Relaxed structures from a DFT study of HexSH adsorbed on TiN(111), with a full layer of O in the places of the next N

They can include metastable forms and reference structures, such as a clean host or a free molecule. Learned potentials proposed many of the starting structures, and made any amorphous part.

A slab (N57O38Ti76), relaxed in vdW-DF2 with the first 76 atoms held:
171
Lattice="13.3432 0 0 -6.6716 11.5556 0 0 0 33.8184" pbc="T T F"
O 1.756 0.203 5.124
O 7.023 0.811 5.124
O 12.289 1.419 5.124
O 4.214 2.027 5.124
O 9.48 2.636 5.124
O 1.405 3.243 5.124
O 6.671 3.852 5.124
O -1.405 4.46 5.124
O 3.862 5.069 5.124
O 9.13 5.676 5.124
O 1.054 6.285 5.124
O 6.321 6.893 5.124
O -1.756 7.5 5.124
O 3.511 8.109 5.124
O -4.564 8.717 5.124
O 0.702 9.326 5.124
O 5.97 9.933 5.124
O -2.107 10.542 5.124
O 3.16 11.15 5.124
Ti 3.511 0.406 6.098
Ti 8.778 1.014 6.098
Ti 0.702 1.622 6.098
Ti 5.97 2.23 6.098
Ti 11.236 2.838 6.098
Ti 3.16 3.446 6.098
Ti 8.427 4.055 6.098
Ti 0.351 4.663 6.098
Ti 5.618 5.271 6.098
Ti -2.457 5.879 6.098
Ti 2.809 6.487 6.098
Ti 8.076 7.096 6.098
Ti 0 7.703 6.098
Ti 5.267 8.312 6.098
Ti -2.809 8.92 6.098
Ti 2.458 9.529 6.098
Ti -5.618 10.136 6.098
Ti -0.352 10.745 6.098
Ti 4.916 11.353 6.098
N 0 0 7.348
N 5.268 0.609 7.348
N 10.534 1.216 7.348
N 2.458 1.824 7.348
N 7.725 2.433 7.348
N -0.352 3.041 7.348
N 4.916 3.649 7.348
N 10.183 4.257 7.348
N 2.107 4.866 7.348
N 7.373 5.473 7.348
N -0.702 6.082 7.348
N 4.564 6.69 7.348
N -3.511 7.299 7.348
N 1.756 7.906 7.348
N 7.023 8.515 7.348
N -1.054 9.123 7.348
N 4.214 9.73 7.348
N -3.862 10.339 7.348
N 1.405 10.947 7.348
Ti 1.756 0.203 8.597
Ti 7.023 0.811 8.597
Ti 12.289 1.419 8.597
Ti 4.214 2.027 8.597
Ti 9.48 2.636 8.597
Ti 1.405 3.243 8.597
Ti 6.671 3.852 8.597
Ti -1.405 4.46 8.597
Ti 3.862 5.069 8.597
Ti 9.13 5.676 8.597
Ti 1.054 6.285 8.597
Ti 6.321 6.893 8.597
Ti -1.756 7.5 8.597
Ti 3.511 8.109 8.597
Ti -4.564 8.717 8.597
Ti 0.702 9.326 8.597
Ti 5.97 9.933 8.597
Ti -2.107 10.542 8.597
Ti 3.16 11.15 8.597
N 3.5 0.408 9.848
N 8.76 1.011 9.836
N 0.701 1.622 9.844
N 5.965 2.231 9.843
N 11.244 2.838 9.85
N 8.433 4.05 9.85
N 0.354 4.652 9.847
N -2.456 5.875 9.844
N 2.816 6.505 9.837
N -0.003 7.693 9.849
N 5.269 8.315 9.844
N -2.798 8.905 9.836
N 2.468 9.532 9.849
N -0.359 10.752 9.85
N 4.924 11.362 9.848
N 3.156 3.439 9.85
N 5.611 5.267 9.85
N 8.077 7.104 9.85
N -5.622 10.143 9.85
Ti 7.374 5.475 11.04
Ti 5.227 0.627 11.082
Ti 10.483 1.216 11.052
Ti 7.705 2.428 11.087
Ti 4.9 3.636 11.098
Ti 10.197 4.254 11.098
Ti 2.129 4.912 11.053
Ti -0.695 6.042 11.081
Ti 4.571 6.71 11.086
Ti -3.498 7.285 11.088
Ti 1.747 7.921 11.083
Ti 7.015 8.534 11.096
Ti -1.042 9.123 11.081
Ti 4.247 9.757 11.083
Ti -3.835 10.296 11.05
Ti 1.397 10.936 11.081
Ti 0.021 0.052 11.154
Ti 2.402 1.816 11.151
Ti -0.318 2.997 11.154
N 1.79 0.154 12.306
N 7.006 0.812 12.345
N 12.231 1.412 12.307
N 9.477 2.617 12.349
N 1.43 3.296 12.307
N 6.669 3.857 12.344
N 3.851 5.08 12.348
N 9.126 5.671 12.345
N 1.07 6.282 12.348
N 6.325 6.893 12.345
N -1.75 7.488 12.345
N 3.519 8.12 12.344
N -4.548 8.722 12.347
N 0.703 9.325 12.349
N -2.118 10.526 12.346
N 3.152 11.165 12.348
N 4.221 2.026 12.353
N -1.407 4.465 12.352
N 5.967 9.927 12.352
Ti 3.465 0.414 13.54
Ti 11.281 2.81 13.543
Ti 3.114 3.417 13.54
Ti 0.366 4.615 13.546
Ti -5.617 10.181 13.54
Ti 4.954 11.388 13.541
Ti 8.438 4.064 13.612
Ti 5.624 5.252 13.615
Ti 8.062 7.086 13.61
Ti 0 7.7 13.607
Ti 2.462 9.519 13.616
Ti -0.341 10.742 13.603
Ti 8.839 1.02 13.71
Ti 5.933 2.205 13.724
Ti -2.42 5.849 13.708
Ti 2.791 6.43 13.706
Ti 5.276 8.348 13.719
Ti -2.841 8.957 13.725
O 4.931 3.647 14.549
O 10.174 4.268 14.549
O 7.017 8.5 14.549
O 5.274 0.606 14.555
O 10.532 1.217 14.583
O 7.713 2.422 14.553
O 2.111 4.865 14.582
O 7.372 5.472 14.552
O -0.706 6.087 14.556
O 4.564 6.701 14.553
O -3.499 7.296 14.552
O 1.768 7.899 14.552
O -1.069 9.117 14.552
O 4.21 9.722 14.555
O -3.861 10.333 14.581
O 1.407 10.96 14.551
O 2.488 1.824 14.739
O -0.369 3.064 14.74
O 6.661 11.525 14.74
Ti 0.703 1.619 15.169
